Relaxed structures from a DFT study of B on C's site in SiC (P63mc)

They can include metastable forms and reference structures, such as a clean host or a free molecule. Learned potentials proposed many of the starting structures, and made any amorphous part.

A periodic cell (BC199Si200, net moment 1 μB), relaxed in DD-r2SCAN (15.1% exact exchange):
400
Lattice="15.3472 0 0 -7.6736 13.291 0 0 0 20.0951" pbc="T T T"
Si 3.067 0 -0.002
Si 1.537 2.659 -0.002
Si 4.606 2.656 -0.001
Si 0.002 5.318 -0.002
Si 3.071 5.318 -0.001
Si -1.536 7.973 -0.002
Si 1.534 7.978 -0.001
Si 7.673 7.975 -0.002
Si 10.742 7.973 -0.001
Si -3.072 10.632 -0.001
Si 9.206 10.633 -0.001
C 0.007 0.003 1.883
C 3.057 -0.001 1.883
C 12.307 0.012 1.884
C 7.678 2.644 1.881
C -1.524 2.665 1.883
C 1.539 2.661 1.883
C 4.608 2.657 1.885
C 10.768 2.678 1.884
C -3.063 5.321 1.883
C 0.004 5.32 1.883
C 3.072 5.318 1.884
C 6.14 5.313 1.882
C 9.211 5.314 1.884
C -1.542 7.965 1.883
C 1.535 7.979 1.885
C 4.601 7.977 1.882
C 7.672 7.974 1.884
C 10.74 7.972 1.884
C -3.08 10.627 1.885
C -0.027 10.6 1.883
C 3.059 10.644 1.881
C 6.138 10.637 1.884
C 9.204 10.632 1.884
C -1.577 13.285 1.883
B 1.493 13.267 1.853
Si 0.007 1.775 2.512
Si 3.071 1.771 2.512
Si 6.139 1.758 2.516
Si 12.295 1.783 2.517
Si -1.529 4.435 2.512
Si 1.537 4.432 2.512
Si 4.604 4.427 2.513
Si 7.679 4.431 2.516
Si 10.755 4.443 2.514
Si -3.071 7.087 2.513
Si -0.001 7.091 2.512
Si 3.067 7.09 2.513
Si 6.141 7.09 2.514
Si 9.207 7.088 2.513
Si -4.61 9.743 2.512
Si -1.549 9.731 2.513
Si 7.672 9.746 2.513
Si 1.523 9.754 2.516
Si 4.607 9.752 2.516
Si -6.141 12.404 2.513
Si -3.091 12.401 2.513
Si -0.057 12.372 2.533
Si 6.155 12.409 2.515
Si 9.254 1.822 2.556
Si 3.136 12.419 2.556
C 0.003 1.774 4.403
C 3.07 1.771 4.403
C 6.141 1.767 4.407
C 9.217 1.788 4.429
C 12.283 1.775 4.408
C -1.532 4.432 4.403
C 1.536 4.431 4.402
C 4.604 4.429 4.403
C 7.674 4.429 4.403
C 10.746 4.433 4.405
C -3.071 7.088 4.404
C -0.001 7.09 4.403
C 3.068 7.09 4.403
C 6.138 7.088 4.403
C 9.206 7.087 4.403
C -4.609 9.744 4.403
C -1.541 9.742 4.405
C 4.603 9.748 4.403
C 7.671 9.746 4.403
C 1.531 9.751 4.407
C -6.141 12.404 4.404
C -3.078 12.402 4.405
C -0.022 12.392 4.43
C 3.087 12.405 4.429
C 6.142 12.407 4.405
Si 0.002 0.002 5.026
Si 3.067 -0.001 5.026
Si 12.288 0.006 5.039
Si -1.53 2.662 5.027
Si 1.537 2.659 5.024
Si 4.605 2.656 5.024
Si 7.67 2.659 5.033
Si 10.753 2.664 5.039
Si -3.067 5.318 5.026
Si 0.002 5.318 5.024
Si 3.07 5.317 5.024
Si 6.137 5.316 5.024
Si 9.209 5.316 5.026
Si -1.537 7.973 5.026
Si 1.533 7.977 5.024
Si 4.603 7.974 5.024
Si 7.673 7.974 5.024
Si 10.741 7.974 5.024
Si -3.074 10.631 5.025
Si -0.01 10.628 5.035
Si 3.068 10.63 5.033
Si 6.139 10.634 5.026
Si 9.206 10.632 5.024
Si -1.544 13.285 5.035
Si 1.525 13.286 5.019
C 0 0.001 6.91
C 3.067 0 6.91
C 6.133 0.001 6.917
C 9.207 -0.001 6.907
C 12.282 0.003 6.917
C -1.532 2.66 6.91
C 1.536 2.659 6.908
C 4.604 2.658 6.909
C 7.672 2.659 6.913
C 10.747 2.661 6.917
C -3.068 5.316 6.91
C 0.001 5.317 6.908
C 3.07 5.317 6.908
C 6.139 5.316 6.908
C 9.208 5.316 6.909
C -1.536 7.973 6.91
C 1.534 7.975 6.909
C 4.604 7.975 6.908
C 7.673 7.974 6.908
C 10.742 7.974 6.908
C -3.072 10.632 6.909
C -0.003 10.628 6.917
C 3.069 10.632 6.913
C 6.138 10.634 6.909
C 9.207 10.633 6.908
Si 1.535 0.887 7.538
Si 4.601 0.887 7.541
Si 7.671 0.885 7.538
Si 10.742 0.886 7.539
Si 13.815 0.889 7.542
Si 0.002 3.546 7.538
Si 3.07 3.545 7.537
Si 6.137 3.544 7.539
Si 9.208 3.544 7.539
Si 12.281 3.546 7.542
Si -1.534 6.202 7.538
Si 1.535 6.203 7.537
Si 4.604 6.203 7.536
Si 7.673 6.202 7.537
Si 10.743 6.202 7.537
Si -3.07 8.86 7.537
Si -0.001 8.858 7.541
Si 3.068 8.859 7.539
Si 6.138 8.861 7.537
Si 9.208 8.861 7.537
Si -4.606 11.519 7.537
Si -1.538 11.518 7.54
Si 1.532 11.518 7.538
Si 4.604 11.519 7.539
Si 7.673 11.52 7.537
C 1.534 0.887 9.427
C 4.602 0.887 9.429
C 7.673 0.886 9.427
C 10.742 0.886 9.428
C 13.814 0.888 9.43
C 0.001 3.545 9.427
C 3.069 3.545 9.427
C 6.138 3.545 9.428
C 9.208 3.545 9.428
C 12.279 3.545 9.43
C -1.534 6.202 9.427
C 1.535 6.202 9.427
C 4.604 6.203 9.426
C 7.673 6.203 9.426
C 10.743 6.202 9.427
C -3.07 8.86 9.427
C -0.001 8.859 9.429
C 3.069 8.86 9.428
C 6.138 8.861 9.426
C 9.208 8.861 9.426
C -4.605 11.519 9.427
C -1.537 11.518 9.428
C 1.534 11.519 9.427
C 4.604 11.519 9.428
C 7.673 11.52 9.427
Si 0 0.001 10.048
Si 3.068 0 10.048
Si 6.137 0 10.047
Si 9.207 0 10.047
Si 12.278 0.001 10.048
Si -1.533 2.659 10.049
Si 1.535 2.659 10.048
Si 4.603 2.659 10.049
Si 7.673 2.658 10.047
Si 10.743 2.659 10.048
Si -3.069 5.317 10.048
Si 0 5.317 10.048
Si 3.069 5.317 10.048
Si 6.138 5.317 10.047
Si 9.208 5.317 10.047
Si -4.605 7.974 10.047
Si -1.535 7.974 10.048
Si 1.534 7.974 10.049
Si 4.604 7.974 10.047
Si 7.673 7.975 10.047
Si -6.14 10.633 10.047
Si -3.071 10.632 10.047
Si -0.001 10.632 10.047
Si 3.069 10.633 10.047
Si 6.139 10.633 10.047
C 0 0 11.931
C 3.068 0 11.931
C 6.137 0 11.93
C 9.208 0 11.93
C 12.278 0 11.93
C -1.534 2.659 11.932
C 1.535 2.659 11.932
C 4.603 2.659 11.931
C 7.673 2.659 11.93
C 10.743 2.659 11.93
C -3.069 5.317 11.931
C 0 5.317 11.932
C 3.069 5.317 11.931
C 6.138 5.317 11.931
C 9.208 5.317 11.93
C -4.605 7.975 11.931
C -1.536 7.974 11.931
C 1.535 7.974 11.931
C 4.604 7.974 11.931
C 7.673 7.975 11.931
C -6.14 10.633 11.931
C -3.071 10.632 11.93
C -0.001 10.632 11.93
C 3.069 10.632 11.93
C 6.139 10.633 11.93
Si 0 1.772 12.56
Si 3.069 1.772 12.56
Si 6.138 1.772 12.558
Si 9.208 1.773 12.557
Si 12.278 1.773 12.558
Si -1.535 4.431 12.56
Si 1.535 4.431 12.56
Si 4.604 4.431 12.56
Si 7.673 4.431 12.558
Si 10.743 4.431 12.558
Si -3.07 7.089 12.56
Si 0 7.089 12.56
Si 3.069 7.089 12.56
Si 6.139 7.089 12.56
Si 9.208 7.089 12.559
Si -4.605 9.746 12.56
Si -1.536 9.746 12.558
Si 1.534 9.746 12.558
Si 4.605 9.746 12.558
Si 7.673 9.747 12.559
Si -6.139 12.405 12.56
Si -3.071 12.404 12.558
Si -0.001 12.405 12.557
Si 3.069 12.405 12.557
Si 6.139 12.405 12.558
C 0 1.772 14.45
C 3.069 1.772 14.45
C 6.138 1.772 14.447
C 9.208 1.773 14.445
C 12.278 1.773 14.447
C -1.535 4.431 14.45
C 1.535 4.431 14.45
C 4.604 4.431 14.45
C 7.673 4.432 14.446
C 10.743 4.433 14.446
C -3.07 7.089 14.449
C 0 7.089 14.45
C 3.069 7.089 14.45
C 6.139 7.089 14.45
C 9.208 7.089 14.449
C -4.606 9.746 14.449
C -1.538 9.746 14.446
C 1.534 9.747 14.447
C 4.605 9.746 14.446
C 7.673 9.746 14.449
C -6.139 12.405 14.449
C -3.072 12.404 14.446
C -0.001 12.405 14.445
C 3.07 12.405 14.445
C 6.14 12.404 14.446
Si 0 0 15.069
Si 3.069 -0.001 15.069
Si 9.208 0 15.064
Si 12.279 -0.001 15.064
Si -1.535 2.659 15.069
Si 1.535 2.658 15.07
Si 4.604 2.658 15.07
Si 7.674 2.66 15.064
Si 10.743 2.661 15.064
Si -3.07 5.317 15.069
Si 0 5.317 15.07
Si 3.07 5.317 15.071
Si 6.139 5.317 15.07
Si 9.208 5.317 15.069
Si -4.605 7.975 15.07
Si -1.536 7.975 15.069
Si 1.534 7.975 15.07
Si 4.604 7.975 15.07
Si 7.673 7.975 15.07
Si -6.14 10.633 15.07
Si -3.071 10.632 15.069
Si -0.003 10.632 15.064
Si 3.071 10.632 15.064
Si 6.139 10.633 15.069
Si -1.538 13.289 15.064
C 9.208 0 16.944
C 12.282 -0.001 16.944
C 7.673 2.662 16.944
C 10.744 2.663 16.944
C -0.006 10.63 16.944
C 3.072 10.631 16.944
C -1.541 13.288 16.944
C 0 0 16.953
C 3.068 -0.001 16.953
C -1.534 2.659 16.953
C 1.535 2.659 16.954
C 4.604 2.658 16.954
C -3.069 5.317 16.953
C 0.001 5.317 16.954
C 3.07 5.317 16.955
C 6.139 5.317 16.955
C 9.208 5.317 16.954
C -4.605 7.974 16.955
C -1.536 7.974 16.953
C 1.535 7.975 16.954
C 4.604 7.975 16.955
C 7.673 7.975 16.955
C -6.14 10.633 16.955
C -3.072 10.632 16.953
C 6.139 10.633 16.954
Si 1.535 0.886 17.582
Si 4.603 0.885 17.581
Si 7.665 0.888 17.563
Si 10.749 0.89 17.565
Si 13.813 0.887 17.58
Si 0.001 3.545 17.582
Si 3.071 3.545 17.583
Si 6.14 3.544 17.581
Si 9.209 3.543 17.578
Si 12.278 3.545 17.58
Si -1.535 6.203 17.582
Si 1.535 6.204 17.583
Si 4.604 6.203 17.583
Si 7.674 6.202 17.582
Si 10.743 6.202 17.582
Si -3.071 8.86 17.583
Si -0.002 8.861 17.581
Si 3.069 8.862 17.581
Si 6.138 8.862 17.582
Si 9.208 8.861 17.583
Si -4.605 11.519 17.583
Si -1.536 11.518 17.579
Si 1.532 11.511 17.563
Si 4.603 11.521 17.578
Si 7.673 11.519 17.582
C 7.654 0.892 19.438
C 10.756 0.894 19.44
C 1.53 11.5 19.438
C 1.534 0.887 19.472
C 4.601 0.885 19.471
C 13.815 0.888 19.471
C 0.003 3.546 19.473
C 3.072 3.545 19.474
C 6.141 3.544 19.473
C 9.21 3.542 19.471
C 12.28 3.546 19.471
C -1.534 6.202 19.472
C 1.537 6.205 19.474
C 4.606 6.204 19.474
C 7.675 6.202 19.474
C 10.743 6.201 19.473
C -3.071 8.859 19.473
C -0.003 8.859 19.471
C 3.07 8.864 19.473
C 6.139 8.862 19.474
C 9.207 8.86 19.474
C -4.607 11.518 19.473
C -1.538 11.517 19.471
C 4.603 11.522 19.471
C 7.672 11.52 19.473
Si 1.531 13.29 20.029
Si 0.001 0.002 20.092
Si 12.275 0.005 20.087
Si 7.678 2.648 20.086
Si -1.532 2.66 20.092
Si 10.746 2.654 20.087
Si -3.068 5.316 20.092
Si 6.14 5.315 20.092
Si 9.209 5.313 20.092
Si 4.603 7.977 20.092
Si -0.003 10.632 20.092
Si 3.063 10.642 20.086
Si 6.136 10.636 20.092
Si -1.537 13.289 20.092

A periodic cell (BC199Si200, charge -1), relaxed in DD-r2SCAN (15.1% exact exchange):
400
Lattice="15.3472 0 0 -7.6736 13.291 0 0 0 20.0951" pbc="T T T"
Si -0.001 0.001 0.001
Si 3.069 0.001 0.001
Si 6.143 0.004 0.004
Si 12.272 0.004 0.004
Si 1.534 2.659 0
Si 4.605 2.658 0
Si 7.673 2.653 0.004
Si 10.743 2.653 0.004
Si 13.81 2.658 0
Si -3.069 5.316 0.001
Si -0.001 5.317 0
Si 3.069 5.317 0
Si 6.138 5.316 0.001
Si 9.208 5.313 0.002
Si -4.604 7.975 0.001
Si -1.534 7.975 0.001
Si 1.534 7.977 0
Si 4.603 7.975 0.001
Si 7.672 7.975 0.001
Si -6.139 10.634 0.001
Si -3.067 10.635 0.002
Si 0.005 10.636 0.004
Si 3.064 10.636 0.004
Si 6.135 10.635 0.002
C 0.008 0 1.884
C 3.06 0 1.884
B 9.208 0 1.889
C -1.533 2.66 1.885
C 1.534 2.659 1.884
C 4.602 2.66 1.885
C 7.659 2.687 1.886
C 10.757 2.687 1.886
C -3.066 5.325 1.884
C 0 5.317 1.884
C 3.068 5.317 1.884
C 6.134 5.325 1.884
C 9.208 5.321 1.885
C -4.605 7.975 1.885
C -1.54 7.968 1.884
C 1.534 7.973 1.885
C 4.608 7.968 1.884
C 7.673 7.975 1.885
C -6.139 10.633 1.885
C -3.074 10.631 1.885
C -0.018 10.606 1.886
C 3.086 10.606 1.886
C 6.142 10.631 1.885
C -1.567 13.29 1.886
C 4.636 13.29 1.886
Si -0.001 1.772 2.51
Si 3.069 1.772 2.511
Si 6.144 1.769 2.51
Si 9.208 1.794 2.519
Si 12.272 1.769 2.51
Si -1.536 4.431 2.511
Si 1.534 4.431 2.511
Si 4.604 4.431 2.511
Si 7.667 4.437 2.511
Si 10.749 4.437 2.511
Si -3.069 7.088 2.512
Si -0.001 7.089 2.511
Si 3.069 7.089 2.511
Si 6.138 7.088 2.512
Si 9.208 7.089 2.512
Si -4.605 9.747 2.512
Si -1.537 9.738 2.511
Si 4.606 9.739 2.511
Si 7.673 9.747 2.512
Si 1.534 9.753 2.51
Si -6.139 12.406 2.512
Si -3.078 12.408 2.511
Si -0.019 12.394 2.519
Si 3.088 12.394 2.519
Si 6.147 12.408 2.511
C 0 1.772 4.403
C 3.069 1.772 4.403
C 6.14 1.772 4.406
C 9.208 1.794 4.427
C 12.275 1.772 4.406
C -1.535 4.431 4.403
C 1.534 4.431 4.402
C 4.604 4.431 4.403
C 7.671 4.435 4.404
C 10.744 4.435 4.404
C -3.07 7.089 4.404
C -0.001 7.089 4.403
C 3.069 7.089 4.403
C 6.138 7.089 4.404
C 9.208 7.09 4.403
C -4.606 9.747 4.403
C -1.538 9.743 4.404
C 1.534 9.749 4.406
C 4.607 9.743 4.404
C 7.674 9.747 4.403
C -6.139 12.405 4.404
C -3.075 12.405 4.404
C -0.019 12.395 4.427
C 3.087 12.395 4.427
C 6.143 12.405 4.404
Si -0.001 0 5.023
Si 3.069 0 5.023
Si 9.208 0 5.001
Si 1.534 2.658 5.022
Si 4.607 2.657 5.021
Si 7.676 2.661 5.027
Si 10.74 2.661 5.027
Si 13.809 2.657 5.021
Si -3.071 5.317 5.023
Si -0.001 5.317 5.022
Si 3.069 5.317 5.022
Si 6.139 5.317 5.023
Si 9.208 5.316 5.021
Si -4.605 7.975 5.022
Si -1.536 7.975 5.023
Si 1.534 7.979 5.021
Si 4.604 7.975 5.023
Si 7.673 7.975 5.022
Si -6.139 10.633 5.022
Si -3.07 10.633 5.021
Si -0.004 10.634 5.027
Si 3.073 10.634 5.027
Si 6.138 10.633 5.021
Si -1.536 13.287 5.027
Si 4.605 13.287 5.027
C 0 0.001 6.909
C 3.068 0.001 6.909
C 6.134 0.002 6.914
C 9.208 0 6.904
C 12.281 0.002 6.914
C -1.534 2.659 6.909
C 1.534 2.659 6.908
C 4.603 2.659 6.909
C 7.669 2.661 6.915
C 10.746 2.661 6.914
C -3.069 5.317 6.909
C 0 5.317 6.908
C 3.069 5.317 6.908
C 6.137 5.317 6.909
C 9.208 5.317 6.909
C -4.605 7.975 6.908
C -1.535 7.974 6.909
C 1.534 7.974 6.909
C 4.603 7.974 6.909
C 7.673 7.975 6.908
C -6.139 10.633 6.908
C -3.07 10.633 6.909
C -0.001 10.629 6.914
C 3.069 10.629 6.914
C 6.139 10.633 6.909
Si 1.534 0.887 7.536
Si 4.603 0.887 7.537
Si 7.675 0.886 7.533
Si 10.741 0.886 7.533
Si 13.812 0.887 7.537
Si -0.001 3.545 7.535
Si 3.069 3.545 7.535
Si 6.138 3.545 7.538
Si 9.208 3.544 7.536
Si 12.278 3.545 7.538
Si -1.535 6.203 7.536
Si 1.534 6.203 7.535
Si 4.604 6.203 7.536
Si 7.673 6.202 7.535
Si 10.743 6.202 7.535
Si -3.069 8.861 7.535
Si 0 8.86 7.537
Si 3.068 8.86 7.537
Si 6.138 8.861 7.535
Si 9.208 8.861 7.535
Si -4.604 11.52 7.535
Si -1.534 11.52 7.536
Si 1.534 11.521 7.533
Si 4.603 11.52 7.536
Si 7.673 11.52 7.535
C 1.534 0.887 9.427
C 4.602 0.887 9.429
C 7.673 0.887 9.427
C 10.743 0.887 9.427
C 13.813 0.887 9.429
C 0 3.545 9.426
C 3.068 3.545 9.427
C 6.137 3.545 9.429
C 9.208 3.545 9.428
C 12.279 3.545 9.429
C -1.535 6.203 9.427
C 1.534 6.202 9.427
C 4.603 6.203 9.427
C 7.673 6.203 9.427
C 10.743 6.203 9.427
C -3.07 8.861 9.427
C 0 8.859 9.429
C 3.069 8.859 9.429
C 6.138 8.861 9.427
C 9.208 8.861 9.426
C -4.605 11.52 9.427
C -1.536 11.519 9.428
C 1.534 11.519 9.427
C 4.604 11.519 9.428
C 7.673 11.52 9.427
Si 0 0.001 10.047
Si 3.069 0.001 10.047
Si 6.138 0.001 10.046
Si 9.208 0 10.045
Si 12.277 0.001 10.046
Si -1.535 2.659 10.048
Si 1.534 2.659 10.047
Si 4.603 2.659 10.048
Si 7.673 2.658 10.046
Si 10.743 2.658 10.046
Si -3.069 5.317 10.047
Si 0 5.317 10.047
Si 3.069 5.317 10.047
Si 6.138 5.317 10.047
Si 9.208 5.317 10.046
Si -4.605 7.975 10.047
Si -1.535 7.975 10.047
Si 1.534 7.974 10.048
Si 4.603 7.975 10.047
Si 7.673 7.975 10.047
Si -6.139 10.633 10.047
Si -3.07 10.633 10.046
Si 0 10.633 10.046
Si 3.068 10.633 10.046
Si 6.138 10.633 10.046
C 0 0 11.931
C 3.068 0 11.931
C 6.138 0 11.93
C 9.208 0 11.93
C 12.278 0 11.93
C -1.535 2.659 11.932
C 1.534 2.659 11.931
C 4.603 2.659 11.932
C 7.673 2.659 11.93
C 10.743 2.659 11.93
C -3.07 5.317 11.931
C 0 5.317 11.931
C 3.069 5.317 11.931
C 6.138 5.317 11.931
C 9.208 5.318 11.93
C -4.605 7.975 11.931
C -1.536 7.975 11.931
C 1.534 7.974 11.932
C 4.604 7.975 11.931
C 7.673 7.975 11.931
C -6.139 10.633 11.931
C -3.071 10.633 11.93
C -0.001 10.633 11.93
C 3.069 10.633 11.93
C 6.139 10.633 11.93
Si -0.001 1.772 12.56
Si 3.069 1.772 12.56
Si 6.138 1.773 12.559
Si 9.208 1.772 12.558
Si 12.277 1.773 12.559
Si -1.535 4.431 12.56
Si 1.534 4.431 12.56
Si 4.604 4.431 12.56
Si 7.673 4.431 12.559
Si 10.742 4.431 12.559
Si -3.07 7.089 12.56
Si -0.001 7.089 12.56
Si 3.069 7.089 12.56
Si 6.138 7.089 12.56
Si 9.208 7.089 12.56
Si -4.605 9.747 12.56
Si -1.536 9.747 12.559
Si 1.534 9.747 12.559
Si 4.604 9.747 12.559
Si 7.673 9.747 12.56
Si -6.139 12.405 12.56
Si -3.07 12.405 12.559
Si 0 12.405 12.558
Si 3.069 12.405 12.558
Si 6.139 12.405 12.559
C 0 1.772 14.45
C 3.069 1.772 14.45
C 6.138 1.773 14.448
C 9.208 1.773 14.446
C 12.277 1.773 14.448
C -1.535 4.431 14.45
C 1.534 4.431 14.45
C 4.604 4.431 14.45
C 7.673 4.432 14.447
C 10.742 4.432 14.447
C -3.07 7.089 14.449
C -0.001 7.089 14.45
C 3.069 7.089 14.45
C 6.139 7.089 14.449
C 9.208 7.089 14.45
C -4.605 9.747 14.45
C -1.537 9.746 14.447
C 1.534 9.747 14.448
C 4.605 9.746 14.447
C 7.673 9.747 14.45
C -6.139 12.405 14.449
C -3.071 12.404 14.447
C -0.001 12.405 14.446
C 3.069 12.405 14.446
C 6.14 12.404 14.447
Si -0.001 0 15.071
Si 3.069 0 15.071
Si 6.137 -0.001 15.069
Si 9.208 0 15.07
Si 12.278 -0.001 15.069
Si -1.536 2.658 15.072
Si 1.534 2.658 15.072
Si 4.604 2.658 15.072
Si 7.674 2.66 15.069
Si 10.742 2.66 15.069
Si -3.071 5.317 15.072
Si -0.001 5.317 15.072
Si 3.069 5.317 15.072
Si 6.139 5.317 15.072
Si 9.208 5.317 15.072
Si -4.605 7.975 15.072
Si -1.536 7.975 15.072
Si 1.534 7.976 15.072
Si 4.604 7.975 15.072
Si 7.673 7.975 15.072
Si -6.139 10.633 15.072
Si -3.07 10.633 15.071
Si -0.002 10.633 15.069
Si 3.07 10.633 15.069
Si 6.138 10.633 15.072
C 9.208 0 16.948
C 12.28 -0.001 16.947
C 7.673 2.662 16.947
C 10.743 2.662 16.947
C -0.004 10.631 16.947
C 3.072 10.631 16.947
C -1.539 13.29 16.947
C 0 0 16.954
C 3.068 0 16.954
C -1.535 2.659 16.953
C 1.534 2.659 16.954
C 4.604 2.659 16.954
C -3.07 5.317 16.954
C 0 5.317 16.954
C 3.069 5.317 16.954
C 6.138 5.317 16.954
C 9.208 5.317 16.954
C -4.605 7.975 16.955
C -1.536 7.975 16.954
C 1.534 7.975 16.954
C 4.604 7.975 16.954
C 7.673 7.975 16.955
C -6.139 10.633 16.955
C -3.07 10.633 16.954
C 6.139 10.633 16.954
Si 1.534 0.886 17.584
Si 4.605 0.886 17.585
Si 7.669 0.889 17.577
Si 10.747 0.889 17.577
Si 13.811 0.886 17.585
Si -0.001 3.544 17.585
Si 3.07 3.544 17.585
Si 6.14 3.544 17.585
Si 9.208 3.543 17.585
Si 12.276 3.544 17.585
Si -1.536 6.203 17.584
Si 1.534 6.204 17.585
Si 4.604 6.203 17.584
Si 7.673 6.202 17.585
Si 10.742 6.202 17.585
Si -3.07 8.862 17.585
Si -0.001 8.862 17.585
Si 3.069 8.862 17.585
Si 6.138 8.862 17.585
Si 9.208 8.861 17.585
Si -4.604 11.519 17.585
Si -1.533 11.52 17.585
Si 1.534 11.514 17.577
Si 4.602 11.52 17.585
Si 7.672 11.519 17.585
C 7.66 0.894 19.446
C 10.756 0.894 19.446
C 1.534 11.504 19.446
C 1.534 0.887 19.472
C 4.601 0.886 19.472
C 13.814 0.886 19.472
C 0 3.545 19.473
C 3.069 3.545 19.473
C 6.137 3.547 19.472
C 9.208 3.544 19.473
C 12.278 3.547 19.472
C -1.535 6.203 19.472
C 1.534 6.203 19.473
C 4.603 6.203 19.472
C 7.673 6.203 19.474
C 10.742 6.203 19.474
C -3.07 8.861 19.474
C -0.002 8.859 19.472
C 3.07 8.859 19.472
C 6.138 8.861 19.474
C 9.208 8.861 19.474
C -4.605 11.519 19.474
C -1.535 11.52 19.473
C 4.603 11.52 19.473
C 7.673 11.519 19.474
Si 9.208 0 20.079
